Relaxed structures: R-3m LiPb(11-20) on Im-3m W(110)

3 cells of LiPb(11-20) on 8 of W(110), with [0001] along [001]; the film is strained by +3.7% and +3.3% in the plane and −3.5% along its normal. The learned potential PET-MAD placed the film on the substrate, for up to three pairs of terminations. DFT then relaxed up to 6 Å on each side of the interface, with the rest of the substrate held and the rest of the film rigid, and the same atoms of each slab alone.

The interface (15 Li, 15 Pb and 48 W atoms), relaxed in r2SCAN+rVV10:
78
Lattice="3.6475 5.1584 0 -7.295 5.1584 0 0 0 38.4" pbc="T T F"
W -1.823 1.292 7.632
W 0.913 1.292 7.632
W -5.47 3.871 7.632
W -2.735 3.872 7.632
W 0.001 3.871 7.632
W 2.737 3.871 7.632
W -3.647 6.451 7.632
W -0.911 6.451 7.632
W 0.001 0.001 9.783
W -3.646 2.58 9.783
W -0.911 2.58 9.783
W 1.825 2.581 9.783
W -4.558 5.16 9.783
W -1.823 5.16 9.783
W 0.913 5.16 9.783
W -2.734 7.739 9.783
W -1.824 1.29 12.011
W 0.912 1.29 12.011
W -5.471 3.869 12.011
W -2.736 3.869 12.011
W 0 3.869 12.011
W 2.736 3.869 12.011
W -3.647 6.448 12.011
W -0.912 6.448 12.011
W -0.91 2.577 14.248
W -4.562 5.161 14.248
W -1.823 5.159 14.246
W -0.002 7.738 14.246
W -0.001 0.001 14.25
W 1.824 2.579 14.251
W 0.91 5.157 14.252
W -2.734 7.74 14.252
W 0.911 1.29 16.489
W -5.47 3.869 16.486
W -2.736 3.87 16.463
W -0.003 3.87 16.485
W 2.735 3.87 16.496
W -3.64 6.448 16.477
W -0.913 6.449 16.488
W 1.816 6.45 16.476
W -3.621 2.609 18.672
W -0.939 2.554 18.672
W -1.851 5.131 18.674
W -4.533 5.186 18.672
W 0.919 5.174 18.689
W 3.629 5.161 18.672
W -5.455 7.736 18.671
W -2.743 7.725 18.69
Pb 0.414 3.364 21.114
Pb -5.892 4.392 21.115
Pb -0.916 6.456 21.101
Li -2.741 3.876 21.173
Li 2.141 6.075 21.152
Li -3.969 6.835 21.151
Li 0.922 1.304 23.517
Pb 2.745 3.883 23.534
Li -0.279 4.85 23.582
Li -1.511 8.085 23.582
Pb -2.067 2.261 23.707
Pb -3.379 5.513 23.708
Pb 0.309 3.024 25.977
Li -2.73 3.884 25.977
Pb -5.77 4.744 25.977
Li 2.133 5.604 25.977
Pb -0.907 6.463 25.977
Li -3.946 7.323 25.977
Li 0.915 1.308 28.347
Li -0.301 4.746 28.347
Li -1.517 8.185 28.347
Pb -2.13 2.163 28.43
Pb 2.734 3.882 28.43
Pb -3.345 5.602 28.43
Pb 0.302 3.027 30.808
Li -2.733 3.887 30.8
Pb -5.777 4.746 30.808
Li 2.13 5.606 30.8
Pb -0.914 6.466 30.808
Li -3.949 7.326 30.8

The strained slab of R-3m LiPb(11-20) alone (15 Li and 15 Pb atoms), relaxed in r2SCAN+rVV10:
30
Lattice="3.6475 5.1584 0 -7.295 5.1584 0 0 0 23.04" pbc="T T F"
Pb 0.383 3.056 6.705
Li -2.652 3.91 6.711
Pb -5.697 4.793 6.703
Li 2.227 5.638 6.713
Pb -0.828 6.471 6.704
Li -3.842 7.364 6.704
Pb -2.37 2.07 9.08
Pb 2.501 3.796 9.079
Pb -3.583 5.519 9.078
Li -1.795 8.086 9.141
Li 0.629 1.207 9.152
Li -0.589 4.641 9.152
Pb 0.312 3.025 11.535
Li -2.728 3.885 11.535
Pb -5.767 4.745 11.535
Li 2.135 5.604 11.535
Pb -0.904 6.464 11.535
Li -3.944 7.324 11.535
Li 0.917 1.308 13.905
Li -0.299 4.747 13.905
Li -1.514 8.186 13.905
Pb -2.127 2.164 13.988
Pb 2.736 3.883 13.988
Pb -3.343 5.603 13.988
Pb 0.304 3.028 16.366
Li -2.73 3.888 16.358
Pb -5.775 4.747 16.366
Li 2.133 5.607 16.358
Pb -0.911 6.467 16.366
Li -3.946 7.327 16.358
